Relaxed crystal structures

Sc2Te2Se (C2/m), relaxed in r2SCAN+rVV10:
{"group": "C2/m", "cell": {"a": 6.855, "b": 12.196, "c": 6.847, "beta": 105.48}, "sites": [["Sc", "2b", 0, 0.5, 0], ["Sc", "2c", 0, 0, 0.5], ["Sc", "4h", 0, 0.658, 0.5], ["Se", "4i", 0.2762, 0, 0.2713], ["Te", "8j", 0.2662, 0.3337, 0.2378]]}

Sc2Te2Se (Pbcn), relaxed in r2SCAN+rVV10:
{"group": "Pbcn", "cell": {"a": 10.556, "b": 7.151, "c": 7.277}, "sites": [["Sc", "8d", 0.091, 0.2383, 0.0386], ["Te", "8d", 0.161, 0.3928, 0.4034], ["Se", "4c", 0, 0.9529, 0.25]]}

Sc2Te2Se (Immm), relaxed in r2SCAN+rVV10:
{"group": "Immm", "cell": {"a": 3.92, "b": 5.834, "c": 12.046}, "sites": [["Sc", "4i", 0, 0, 0.3445], ["Te", "4j", 0, 0.5, 0.3318], ["Se", "2d", 0, 0.5, 0]]}

Sc2Te2Se (Fdd2), relaxed in r2SCAN+rVV10:
{"group": "Fdd2", "cell": {"a": 8, "b": 11.58, "c": 24.014}, "sites": [["Sc", "8a", 0, 0, 0.0417], ["Sc", "8a", 0, 0, 0.2106], ["Sc", "8a", 0, 0, 0.3684], ["Sc", "8a", 0, 0, 0.8669], ["Se", "16b", 0.0078, 0.2639, 0.5418], ["Te", "16b", 0.0018, 0.2493, 0.7056], ["Te", "16b", 0.2605, 0.001, 0.1249]]}

Sc2Te2Se (C2/m), relaxed in r2SCAN+rVV10:
{"group": "C2/m", "cell": {"a": 21.095, "b": 3.973, "c": 6.98, "beta": 110.63}, "sites": [["Sc", "2a", 0, 0, 0], ["Sc", "2d", 0, 0.5, 0.5], ["Sc", "4i", 0.17, 0, 0.4935], ["Se", "4i", 0.5771, 0, 0.2519], ["Te", "4i", 0.0874, 0, 0.7651], ["Te", "4i", 0.7498, 0, 0.7554]]}

Sc2Te2Se (C2/c), relaxed in r2SCAN+rVV10:
{"group": "C2/c", "cell": {"a": 7, "b": 12.019, "c": 13.311, "beta": 91.58}, "sites": [["Sc", "4a", 0, 0, 0], ["Sc", "8f", 0.0005, 0.3398, 0.9898], ["Sc", "4e", 0, 0.3559, 0.25], ["Se", "8f", 0.3363, -0.0065, 0.1128], ["Te", "8f", 0.3359, 0.3356, 0.13], ["Te", "8f", 0.3467, 0.6703, 0.1285]]}

Sc2Te2Se (P-1), relaxed in r2SCAN+rVV10:
{"group": "P-1", "cell": {"a": 6.961, "b": 6.97, "c": 19.958, "alpha": 86.68, "beta": 96.67, "gamma": 120.04}, "sites": [["Sc", "1a", 0, 0, 0], ["Sc", "2i", 0.3322, 0.6666, 0.9968], ["Sc", "2i", 0.392, 0.6667, 0.176], ["Sc", "2i", 0.4408, 0.0028, 0.3226], ["Sc", "2i", 0.1066, 0.3327, 0.3256], ["Sc", "2i", 0.7771, 0.6679, 0.3256], ["Sc", "1f", 0.5, 0, 0.5], ["Te", "2i", 0.3595, -0.0027, 0.0878], ["Te", "2i", 0.0319, 0.3327, 0.0877], ["Te", "2i", 0.6964, 0.6698, 0.0877], ["Se", "2i", 0.7427, -0.0099, 0.2519], ["Se", "2i", 0.0916, 0.6641, 0.2519], ["Se", "2i", 0.4177, 0.3464, 0.2524], ["Te", "2i", 0.1362, 0.001, 0.4137], ["Te", "2i", 0.4715, 0.6661, 0.4146], ["Te", "2i", 0.8063, 0.3361, 0.4137]]}

Sc2Te2Se (Cmc21), relaxed in r2SCAN+rVV10:
{"group": "Cmc2_1", "cell": {"a": 11.959, "b": 7, "c": 13.228}, "sites": [["Sc", "4a", 0, 0.6493, 0.115], ["Sc", "8b", 0.3295, 0.6596, 0.1161], ["Sc", "4a", 0, 0.6508, 0.3838], ["Te", "4a", 0, 0.9907, 0.9881], ["Se", "8b", 0.3367, 0.9843, 0.0033], ["Te", "4a", 0, 0.321, 0.2499], ["Te", "8b", 0.3339, 0.3258, 0.2475]]}

Sc2Te2Se (C2/m), relaxed in r2SCAN+rVV10:
{"group": "C2/m", "cell": {"a": 7.007, "b": 11.968, "c": 13.929, "beta": 108.23}, "sites": [["Sc", "2a", 0, 0, 0], ["Sc", "2c", 0, 0, 0.5], ["Sc", "4i", 0.8449, 0, 0.2367], ["Sc", "8j", 0.8304, 0.3286, 0.2379], ["Te", "4i", 0.4205, 0, 0.1126], ["Se", "8j", 0.4386, 0.3374, 0.126], ["Te", "4i", 0.2571, 0, 0.3725], ["Te", "8j", 0.2466, 0.3337, 0.3705]]}

Sc2Te2Se (Fdd2), relaxed in r2SCAN+rVV10:
{"group": "Fdd2", "cell": {"a": 23.983, "b": 8.009, "c": 11.573}, "sites": [["Sc", "16b", 0.9151, 0.9891, 0.995], ["Sc", "16b", 0.2501, 0.0131, 0.0009], ["Se", "16b", 0.4195, 0.0042, 0.2607], ["Te", "16b", 0.4167, 0.001, 0.7476], ["Te", "16b", -0.0014, 0.2599, 0.0004]]}

Sc2Te2Se (P3112), relaxed in r2SCAN+rVV10:
{"group": "P3_112", "cell": {"a": 6.949, "c": 19.802}, "sites": [["Sc", "3a", 0.0901, 0.9099, "1/3"], ["Sc", "3b", 0.4514, 0.5486, "5/6"], ["Sc", "3b", 0.795, 0.205, "5/6"], ["Sc", "3b", 0.1108, 0.8892, "5/6"], ["Se", "6c", 0.0947, 0.2093, 0.422], ["Te", "6c", 0.7603, 0.5461, 0.4135], ["Te", "6c", 0.4318, 0.8828, 0.4137]]}

Sc2Te2Se (C2/c), relaxed in r2SCAN+rVV10:
{"group": "C2/c", "cell": {"a": 7.984, "b": 11.626, "c": 12.43, "beta": 105.63}, "sites": [["Sc", "8f", 0.0783, 0.1225, 0.4189], ["Sc", "8f", 0.242, 0.121, 0.7502], ["Te", "8f", 0.0747, 0.3728, 0.422], ["Te", "8f", 0.2412, 0.3714, 0.7563], ["Se", "8f", 0.0648, 0.1105, 0.9069]]}
